Relaxed structures: Im-3m Ta(110) on R-3c IrF3(01-12)

10 cells of Ta(110) on 3 of IrF3(01-12), with [3-31] along [20-2-1]; the film is strained by +2.8% and −0.7% in the plane and −1.0% along its normal. The learned potential PET-MAD placed the film on the substrate, for up to three pairs of terminations. DFT then relaxed up to 6 Å on each side of the interface, with the rest of the substrate held and the rest of the film rigid, and the same atoms of each slab alone.

The interface (F108Ir36Ta50), relaxed in r2SCAN+rVV10:
194
Lattice="4.8882 5.3411 0 -9.7763 5.3411 0 0 0 46.08" pbc="T T F"
F -0.927 2.572 7.133
F -5.815 7.913 7.133
F -0.927 7.914 7.133
F -3.363 3.2 8.145
F 1.525 3.201 8.145
F -9.07 5.879 8.123
F -4.182 5.879 8.123
F 0.706 5.879 8.123
F -3.363 8.542 8.145
Ir -0.093 2.254 8.822
Ir -7.441 4.909 8.819
Ir -2.553 4.909 8.819
Ir 2.336 4.909 8.819
Ir -4.982 7.595 8.822
Ir -0.093 7.595 8.822
F -1.737 1.306 9.451
F -5.761 3.982 9.455
F -0.873 3.982 9.455
F -6.625 6.647 9.451
F -1.737 6.647 9.451
F -5.761 9.323 9.455
F 0.826 1.972 10.636
F -8.204 4.66 10.635
F -3.316 4.66 10.635
F 1.572 4.66 10.635
F -4.062 7.313 10.636
F 0.826 7.313 10.636
F -1.647 2.683 11.799
F -5.678 5.354 11.795
F -0.79 5.354 11.795
F 4.098 5.354 11.795
F -6.536 8.024 11.799
F -1.648 8.024 11.799
Ir 0 1.739 12.442
Ir -7.327 4.412 12.437
Ir -2.439 4.412 12.437
Ir 2.449 4.412 12.437
Ir -4.888 7.08 12.442
Ir 0 7.08 12.442
F -4.099 3.466 13.084
F 0.79 3.466 13.084
F -8.122 6.136 13.084
F -3.234 6.136 13.084
F 1.655 6.136 13.084
F -4.099 8.807 13.084
F -0.865 1.518 14.245
F -6.467 4.189 14.245
F -1.579 4.189 14.245
F 3.309 4.189 14.245
F -5.753 6.859 14.245
F -0.865 6.859 14.245
F -3.234 2.24 15.406
F 1.655 2.241 15.406
F -8.987 4.911 15.406
F -4.099 4.911 15.406
F 0.79 4.911 15.406
F -3.234 7.582 15.406
Ir 0 1.301 16.042
Ir -2.444 3.972 16.042
Ir 2.444 3.972 16.042
Ir -4.888 6.642 16.042
Ir 0 6.642 16.042
Ir -2.444 9.313 16.042
F -0.789 3.032 16.678
F -6.543 5.703 16.678
F -1.655 5.703 16.678
F 3.234 5.703 16.678
F -5.678 8.373 16.678
F -0.789 8.373 16.678
F 0.865 1.084 17.839
F -3.309 3.755 17.839
F 1.579 3.755 17.839
F -4.023 6.425 17.839
F 0.865 6.425 17.839
F -3.309 9.096 17.839
F -1.655 1.807 19
F -5.678 4.477 19
F -0.789 4.477 19
F 4.099 4.477 19
F -6.543 7.148 19
F -1.655 7.148 19
Ir 0 0.867 19.636
Ir -2.444 3.538 19.636
Ir 2.444 3.538 19.636
Ir -4.888 6.208 19.636
Ir 0 6.208 19.636
Ir -2.444 8.879 19.636
F -4.099 2.599 20.272
F 0.79 2.599 20.272
F -8.122 5.269 20.272
F -3.234 5.269 20.272
F 1.655 5.269 20.272
F -4.099 7.94 20.272
F -0.865 0.651 21.433
F -1.579 3.321 21.433
F -5.753 5.992 21.433
F -0.865 5.992 21.433
F -6.467 8.662 21.433
F -1.579 8.662 21.433
F -4.099 4.044 22.594
F 0.79 4.044 22.594
F -8.122 6.714 22.594
F -3.234 6.714 22.594
F 1.655 6.714 22.594
F -4.099 9.385 22.594
Ir -2.436 3.11 23.212
Ir 2.441 3.104 23.246
Ir -4.883 5.773 23.238
Ir -2.445 8.438 23.221
Ir 0.003 0.428 23.256
Ir 0.02 5.772 23.259
F -0.805 2.155 23.903
F -6.545 4.83 23.868
F -1.636 4.825 23.881
F 3.257 4.812 23.915
F -5.686 7.498 23.9
F -0.79 7.51 23.875
F -3.295 2.916 24.98
F -4.053 5.561 25.017
F 0.847 5.575 24.996
F -3.336 8.159 25.005
F 1.577 2.881 25.07
F -9.002 5.546 25.079
F -5.585 3.695 26.146
F -6.501 6.199 26.206
F -1.497 6.362 26.245
F 3.271 6.164 26.3
F -0.822 3.842 26.423
F -5.554 8.908 26.365
Ir -2.373 2.634 26.688
Ir -2.312 8.05 26.693
Ir -7.248 7.966 26.801
Ir -4.885 5.33 27.066
Ir 4.841 5.31 27.194
F 0.734 1.823 27.527
F -3.157 4.341 27.479
F 1.014 6.9 27.512
F -8.024 4.412 27.609
F -3.949 7.088 27.556
F 2.026 4.255 27.951
Ir -0.607 5.228 28.244
F -1.169 8.101 28.348
F -6.161 7.734 28.509
F -1.813 2.339 28.596
Ta 1.314 6.663 29.632
Ta -4.444 6.721 29.702
Ta -0.38 1.301 29.794
Ta -5.409 4.208 29.767
Ta -2.555 4.189 29.801
Ta 3.416 4.213 29.768
Ta -3.512 9.557 29.771
Ta -7.337 6.734 30.042
Ta -1.583 6.748 29.996
Ta 0.442 4.022 30.06
Ta -4.453 2.738 32.015
Ta -1.514 2.76 32.078
Ta -9.331 5.404 32.15
Ta 2.415 5.442 32.087
Ta -3.487 5.452 32.119
Ta -5.403 8.102 32.101
Ta -2.515 8.139 32.126
Ta 1.446 2.721 32.195
Ta -6.389 5.411 32.166
Ta -0.556 5.421 32.204
Ta -0.527 1.427 34.399
Ta -5.415 4.098 34.399
Ta -2.482 4.098 34.399
Ta 0.451 4.098 34.399
Ta 3.383 4.098 34.399
Ta -7.371 6.768 34.399
Ta -4.438 6.768 34.399
Ta -1.505 6.768 34.399
Ta 1.428 6.768 34.399
Ta -3.46 9.439 34.399
Ta -4.433 2.765 36.743
Ta -1.5 2.765 36.743
Ta 1.432 2.765 36.743
Ta -9.322 5.436 36.743
Ta -6.389 5.436 36.743
Ta -3.456 5.436 36.743
Ta -0.523 5.436 36.743
Ta 2.41 5.436 36.743
Ta -5.411 8.106 36.743
Ta -2.478 8.106 36.743
Ta -0.517 1.432 38.925
Ta -5.405 4.103 38.925
Ta -2.473 4.103 38.925
Ta 0.46 4.103 38.925
Ta 3.393 4.103 38.925
Ta -7.361 6.773 38.925
Ta -4.428 6.773 38.925
Ta -1.495 6.773 38.925
Ta 1.438 6.773 38.925
Ta -3.45 9.444 38.925

The strained slab of Im-3m Ta(110) alone (Ta50), relaxed in r2SCAN+rVV10:
50
Lattice="4.8882 5.3411 0 -9.7763 5.3411 0 0 0 22.4" pbc="T T F"
Ta -0.432 1.478 6.707
Ta -5.321 4.148 6.707
Ta -2.387 4.148 6.706
Ta 0.545 4.149 6.706
Ta 3.478 4.148 6.707
Ta -7.275 6.818 6.706
Ta -4.343 6.819 6.706
Ta -1.41 6.818 6.706
Ta 1.523 6.819 6.706
Ta -3.365 9.49 6.706
Ta -4.343 2.813 8.908
Ta -1.41 2.813 8.908
Ta 1.523 2.813 8.908
Ta -9.231 5.483 8.909
Ta -6.298 5.484 8.909
Ta -3.365 5.483 8.908
Ta -0.432 5.484 8.909
Ta 2.5 5.484 8.908
Ta -5.321 8.154 8.909
Ta -2.388 8.154 8.908
Ta -0.431 1.478 11.201
Ta -5.319 4.149 11.201
Ta -2.386 4.149 11.201
Ta 0.546 4.149 11.201
Ta 3.479 4.149 11.201
Ta -7.275 6.819 11.201
Ta -4.342 6.819 11.201
Ta -1.409 6.819 11.201
Ta 1.524 6.819 11.201
Ta -3.364 9.49 11.201
Ta -4.338 2.817 13.544
Ta -1.405 2.817 13.544
Ta 1.528 2.817 13.544
Ta -9.226 5.487 13.544
Ta -6.293 5.487 13.544
Ta -3.36 5.487 13.544
Ta -0.427 5.487 13.544
Ta 2.506 5.487 13.544
Ta -5.315 8.158 13.544
Ta -2.382 8.158 13.544
Ta -0.421 1.484 15.727
Ta -5.309 4.154 15.727
Ta -2.377 4.154 15.727
Ta 0.556 4.154 15.727
Ta 3.489 4.154 15.727
Ta -7.265 6.825 15.727
Ta -4.332 6.825 15.727
Ta -1.399 6.825 15.727
Ta 1.534 6.825 15.727
Ta -3.354 9.495 15.727
